Relaxed crystal structures

YAlCO (P63mc), relaxed in r2SCAN:
{"group": "P6_3mc", "cell": {"a": 3.44, "c": 10.445}, "sites": [["Y", "2b", "1/3", "2/3", 0], ["Al", "2a", 0, 0, 0.2208], ["C", "2b", "1/3", "2/3", 0.65], ["O", "2a", 0, 0, 0.3929]]}

YAlCO (R-3m), relaxed in r2SCAN:
{"group": "R-3m", "cell": {"a": 3.459, "c": 30.949}, "sites": [["Y", "3a", 0, 0, 0], ["Y", "3b", 0, 0, 0.5], ["Al", "6c", 0, 0, 0.2406], ["C", "6c", 0, 0, 0.1147], ["O", "6c", 0, 0, 0.2993]]}

ScAl2CON (R3m), relaxed in r2SCAN:
{"group": "R3m", "cell": {"a": 3.198, "c": 22.673}, "sites": [["Sc", "3a", 0, 0, 0], ["Al", "3a", 0, 0, 0.4618], ["Al", "3a", 0, 0, 0.2353], ["C", "3a", 0, 0, 0.6049], ["O", "3a", 0, 0, 0.3826], ["N", "3a", 0, 0, 0.1512]]}
